Relaxed structures: Mg4TaNbN6

In Mg4TaNbN6, every Mg atom was replaced by Ca, Zn or Cd. Each began in the structure of Mg4TaNbN6, and the atoms and the lattice relaxed within its symmetry.

Mg4TaNbN6 (C2), relaxed in r2SCAN (our DFT code):
{"group": "C2", "cell": {"a": 9.474, "b": 6.155, "c": 5.691, "beta": 117.63}, "sites": [["Mg", "4c", 0.1643, 0.9198, 0.8269], ["Mg", "4c", 0.165, 0.0804, 0.3261], ["N", "2a", 0, 0.9011, 0], ["N", "2b", 0, 0.0999, 0.5], ["N", "4c", 0.1556, 0.5693, 0.8249], ["N", "4c", 0.1567, 0.4307, 0.3236], ["Nb", "2b", 0, 0.41, 0.5], ["Ta", "2a", 0, 0.5885, 0]]}

Mg4TaNbN6 (C2), relaxed in vdW-DF3-opt1 (Quantum ESPRESSO):
{"group": "C2", "cell": {"a": 9.464, "b": 6.144, "c": 5.69, "beta": 117.61}, "sites": [["Mg", "4c", 0.1643, 0.9198, 0.8269], ["Mg", "4c", 0.1651, 0.0804, 0.3262], ["N", "2a", 0, 0.902, 0], ["N", "2b", 0, 0.0988, 0.5], ["N", "4c", 0.156, 0.5695, 0.8255], ["N", "4c", 0.1571, 0.4306, 0.3242], ["Nb", "2b", 0, 0.4103, 0.5], ["Ta", "2a", 0, 0.5882, 0]]}

Mg4TaNbN6 (C2), relaxed in LDA (VASP):
{"group": "C2", "cell": {"a": 9.371, "b": 6.104, "c": 5.652, "beta": 117.4}, "sites": [["Mg", "4c", 0.1643, 0.92, 0.827], ["Mg", "4c", 0.1649, 0.0801, 0.326], ["N", "2a", 0, 0.9031, 0], ["N", "2b", 0, 0.0962, 0.5], ["N", "4c", 0.1572, 0.5704, 0.8271], ["N", "4c", 0.1581, 0.4305, 0.324], ["Nb", "2b", 0, 0.4103, 0.5], ["Ta", "2a", 0, 0.5884, 0]]}

Mg4TaNbN6 (C2), relaxed in r2SCAN+rVV10 (our DFT code):
{"group": "C2", "cell": {"a": 9.458, "b": 6.138, "c": 5.683, "beta": 117.64}, "sites": [["Mg", "4c", 0.1643, 0.9198, 0.8269], ["Mg", "4c", 0.165, 0.0804, 0.3261], ["N", "2a", 0, 0.9017, 0], ["N", "2b", 0, 0.0993, 0.5], ["N", "4c", 0.1558, 0.5695, 0.8253], ["N", "4c", 0.157, 0.4306, 0.324], ["Nb", "2b", 0, 0.4099, 0.5], ["Ta", "2a", 0, 0.5886, 0]]}

Mg4TaNbN6 (C2), relaxed in HISS (our DFT code):
{"group": "C2", "cell": {"a": 9.439, "b": 6.131, "c": 5.661, "beta": 117.57}, "sites": [["Mg", "4c", 0.1641, 0.92, 0.8263], ["Mg", "4c", 0.165, 0.0803, 0.3255], ["N", "2a", 0, 0.9, 0], ["N", "2b", 0, 0.1024, 0.5], ["N", "4c", 0.1542, 0.568, 0.824], ["N", "4c", 0.1556, 0.4314, 0.3238], ["Nb", "2b", 0, 0.4095, 0.5], ["Ta", "2a", 0, 0.5888, 0]]}

Ca4TaNbN6 (C2), relaxed in r2SCAN (our DFT code):
{"group": "C2", "cell": {"a": 10.334, "b": 6.73, "c": 5.933, "beta": 116.81}, "sites": [["Ca", "4c", 0.1668, 0.9162, 0.829], ["Ca", "4c", 0.1672, 0.0837, 0.3287], ["N", "2a", 0, 0.8676, 0], ["N", "2b", 0, 0.1335, 0.5], ["N", "4c", 0.1407, 0.5612, 0.8141], ["N", "4c", 0.142, 0.4387, 0.3123], ["Nb", "2b", 0, 0.4189, 0.5], ["Ta", "2a", 0, 0.5802, 0]]}

Ca4TaNbN6 (C2), relaxed in PBEsol (our DFT code):
{"group": "C2", "cell": {"a": 10.255, "b": 6.692, "c": 5.895, "beta": 116.7}, "sites": [["Ca", "4c", 0.1667, 0.9163, 0.8289], ["Ca", "4c", 0.1671, 0.0837, 0.3287], ["N", "2a", 0, 0.8691, 0], ["N", "2b", 0, 0.1323, 0.5], ["N", "4c", 0.1413, 0.5618, 0.8154], ["N", "4c", 0.1425, 0.4379, 0.3141], ["Nb", "2b", 0, 0.4192, 0.5], ["Ta", "2a", 0, 0.5799, 0]]}

Ca4TaNbN6 (C2), relaxed in vdW-DF3-opt1 (Quantum ESPRESSO):
{"group": "C2", "cell": {"a": 10.27, "b": 6.687, "c": 5.909, "beta": 116.8}, "sites": [["Ca", "4c", 0.1666, 0.9166, 0.8284], ["Ca", "4c", 0.1671, 0.0834, 0.3281], ["N", "2a", 0, 0.8699, 0], ["N", "2b", 0, 0.1311, 0.5], ["N", "4c", 0.1418, 0.5621, 0.8158], ["N", "4c", 0.1429, 0.4379, 0.314], ["Nb", "2b", 0, 0.419, 0.5], ["Ta", "2a", 0, 0.5802, 0]]}

Ca4TaNbN6 (C2), relaxed in r2SCAN+rVV10 (our DFT code):
{"group": "C2", "cell": {"a": 10.312, "b": 6.711, "c": 5.919, "beta": 116.85}, "sites": [["Ca", "4c", 0.1667, 0.9164, 0.8284], ["Ca", "4c", 0.1671, 0.0836, 0.328], ["N", "2a", 0, 0.8684, 0], ["N", "2b", 0, 0.1328, 0.5], ["N", "4c", 0.141, 0.5614, 0.8147], ["N", "4c", 0.1422, 0.4385, 0.3129], ["Nb", "2b", 0, 0.4188, 0.5], ["Ta", "2a", 0, 0.5803, 0]]}

Ca4TaNbN6 (C2), relaxed in HSE06 (our DFT code):
{"group": "C2", "cell": {"a": 10.321, "b": 6.727, "c": 5.919, "beta": 116.75}, "sites": [["Ca", "4c", 0.1668, 0.916, 0.8294], ["Ca", "4c", 0.1672, 0.0841, 0.3291], ["N", "2a", 0, 0.867, 0], ["N", "2b", 0, 0.1353, 0.5], ["N", "4c", 0.1401, 0.5605, 0.8131], ["N", "4c", 0.1415, 0.4389, 0.3123], ["Nb", "2b", 0, 0.4189, 0.5], ["Ta", "2a", 0, 0.58, 0]]}

Ca4TaNbN6 (C2), relaxed in HISS (our DFT code):
{"group": "C2", "cell": {"a": 10.303, "b": 6.712, "c": 5.902, "beta": 116.73}, "sites": [["Ca", "4c", 0.1668, 0.9161, 0.8287], ["Ca", "4c", 0.1672, 0.084, 0.3283], ["N", "2a", 0, 0.8664, 0], ["N", "2b", 0, 0.1361, 0.5], ["N", "4c", 0.1395, 0.5599, 0.8128], ["N", "4c", 0.141, 0.4394, 0.312], ["Nb", "2b", 0, 0.4186, 0.5], ["Ta", "2a", 0, 0.5803, 0]]}

Zn4TaNbN6 (C2), relaxed in PBEsol (our DFT code):
{"group": "C2", "cell": {"a": 10.155, "b": 5.798, "c": 5.883, "beta": 122.03}, "sites": [["N", "2a", 0, 0.0748, 0], ["N", "2b", 0, 0.9249, 0.5], ["N", "4c", 0.1481, 0.4361, 0.4269], ["N", "4c", 0.1492, 0.5642, 0.93], ["Nb", "2b", 0, 0.5914, 0.5], ["Ta", "2a", 0, 0.4105, 0], ["Zn", "4c", 0.1532, 0.0897, 0.4455], ["Zn", "4c", 0.1535, 0.9092, 0.9475]]}

Zn4TaNbN6 (C2), relaxed in vdW-DF3-opt1 (Quantum ESPRESSO):
{"group": "C2", "cell": {"a": 10.165, "b": 5.802, "c": 5.904, "beta": 122.0}, "sites": [["N", "2a", 0, 0.0743, 0], ["N", "2b", 0, 0.9258, 0.5], ["N", "4c", 0.1483, 0.4362, 0.4267], ["N", "4c", 0.1494, 0.5638, 0.9304], ["Nb", "2b", 0, 0.5922, 0.5], ["Ta", "2a", 0, 0.4098, 0], ["Zn", "4c", 0.1536, 0.0905, 0.4481], ["Zn", "4c", 0.154, 0.9084, 0.9506]]}

Zn4TaNbN6 (C2), relaxed in r2SCAN+rVV10 (our DFT code):
{"group": "C2", "cell": {"a": 10.185, "b": 5.814, "c": 5.895, "beta": 122.45}, "sites": [["N", "2a", 0, 0.0773, 0], ["N", "2b", 0, 0.9224, 0.5], ["N", "4c", 0.148, 0.4333, 0.43], ["N", "4c", 0.1492, 0.5669, 0.934], ["Nb", "2b", 0, 0.5902, 0.5], ["Ta", "2a", 0, 0.4116, 0], ["Zn", "4c", 0.1535, 0.0873, 0.4481], ["Zn", "4c", 0.1541, 0.9117, 0.9506]]}

Zn4TaNbN6 (C2), relaxed in HSE06 (our DFT code):
{"group": "C2", "cell": {"a": 10.208, "b": 5.843, "c": 5.908, "beta": 122.15}, "sites": [["N", "2a", 0, 0.0806, 0], ["N", "2b", 0, 0.9179, 0.5], ["N", "4c", 0.1462, 0.4343, 0.4279], ["N", "4c", 0.1475, 0.5666, 0.9308], ["Nb", "2b", 0, 0.5894, 0.5], ["Ta", "2a", 0, 0.4127, 0], ["Zn", "4c", 0.1533, 0.0866, 0.4462], ["Zn", "4c", 0.1541, 0.9123, 0.9494]]}

Zn4TaNbN6 (C2), relaxed in HISS (our DFT code):
{"group": "C2", "cell": {"a": 10.161, "b": 5.807, "c": 5.894, "beta": 122.19}, "sites": [["N", "2a", 0, 0.0806, 0], ["N", "2b", 0, 0.9178, 0.5], ["N", "4c", 0.1461, 0.4338, 0.4271], ["N", "4c", 0.1474, 0.567, 0.9299], ["Nb", "2b", 0, 0.5892, 0.5], ["Ta", "2a", 0, 0.413, 0], ["Zn", "4c", 0.1531, 0.0858, 0.4454], ["Zn", "4c", 0.154, 0.9131, 0.9489]]}

Cd4TaNbN6 (C2), relaxed in PBEsol (our DFT code):
{"group": "C2", "cell": {"a": 10.873, "b": 6.258, "c": 5.946, "beta": 120.18}, "sites": [["Cd", "4c", 0.1591, 0.9011, 0.9691], ["Cd", "4c", 0.1591, 0.0982, 0.4677], ["N", "2a", 0, 0.1002, 0], ["N", "2b", 0, 0.8993, 0.5], ["N", "4c", 0.1355, 0.452, 0.4114], ["N", "4c", 0.1367, 0.5481, 0.9147], ["Nb", "2b", 0, 0.592, 0.5], ["Ta", "2a", 0, 0.4098, 0]]}

Cd4TaNbN6 (C2), relaxed in vdW-DF3-opt1 (Quantum ESPRESSO):
{"group": "C2", "cell": {"a": 10.906, "b": 6.263, "c": 5.961, "beta": 120.11}, "sites": [["Cd", "4c", 0.1594, 0.9004, 0.9714], ["Cd", "4c", 0.1595, 0.0989, 0.4699], ["N", "2a", 0, 0.0999, 0], ["N", "2b", 0, 0.9, 0.5], ["N", "4c", 0.1355, 0.4527, 0.4108], ["N", "4c", 0.1367, 0.5471, 0.9144], ["Nb", "2b", 0, 0.5925, 0.5], ["Ta", "2a", 0, 0.4093, 0]]}

Cd4TaNbN6 (C2), relaxed in LDA (VASP):
{"group": "C2", "cell": {"a": 10.857, "b": 6.219, "c": 5.924, "beta": 120.42}, "sites": [["Cd", "4c", 0.1589, 0.9002, 0.9699], ["Cd", "4c", 0.1594, 0.0993, 0.4687], ["N", "2a", 0, 0.0978, 0], ["N", "2b", 0, 0.9037, 0.5], ["N", "4c", 0.1364, 0.4525, 0.4109], ["N", "4c", 0.1376, 0.5465, 0.9165], ["Nb", "2b", 0, 0.593, 0.5], ["Ta", "2a", 0, 0.4084, 0]]}

Cd4TaNbN6 (C2), relaxed in r2SCAN+rVV10 (our DFT code):
{"group": "C2", "cell": {"a": 10.733, "b": 6.364, "c": 5.945, "beta": 121.37}, "sites": [["Cd", "4c", 0.1631, 0.9097, 0.8285], ["Cd", "4c", 0.1633, 0.0905, 0.3277], ["N", "2a", 0, 0.891, 0], ["N", "2b", 0, 0.1102, 0.5], ["N", "4c", 0.1386, 0.5568, 0.8357], ["N", "4c", 0.1408, 0.4432, 0.334], ["Nb", "2b", 0, 0.4105, 0.5], ["Ta", "2a", 0, 0.588, 0]]}

Cd4TaNbN6 (C2), relaxed in HSE06 (our DFT code):
{"group": "C2", "cell": {"a": 10.933, "b": 6.315, "c": 5.984, "beta": 121.1}, "sites": [["Cd", "4c", 0.1592, 0.093, 0.4698], ["Cd", "4c", 0.1596, 0.9063, 0.972], ["N", "2a", 0, 0.1068, 0], ["N", "2b", 0, 0.8914, 0.5], ["N", "4c", 0.1348, 0.4463, 0.4196], ["N", "4c", 0.1364, 0.5543, 0.9232], ["Nb", "2b", 0, 0.5887, 0.5], ["Ta", "2a", 0, 0.4132, 0]]}

Cd4TaNbN6 (C2), relaxed in HISS (our DFT code):
{"group": "C2", "cell": {"a": 10.906, "b": 6.287, "c": 5.967, "beta": 121.59}, "sites": [["Cd", "4c", 0.1594, 0.0913, 0.4713], ["Cd", "4c", 0.1599, 0.9081, 0.9736], ["N", "2a", 0, 0.1076, 0], ["N", "2b", 0, 0.8903, 0.5], ["N", "4c", 0.1351, 0.4447, 0.4224], ["N", "4c", 0.1367, 0.5561, 0.9261], ["Nb", "2b", 0, 0.5881, 0.5], ["Ta", "2a", 0, 0.4138, 0]]}
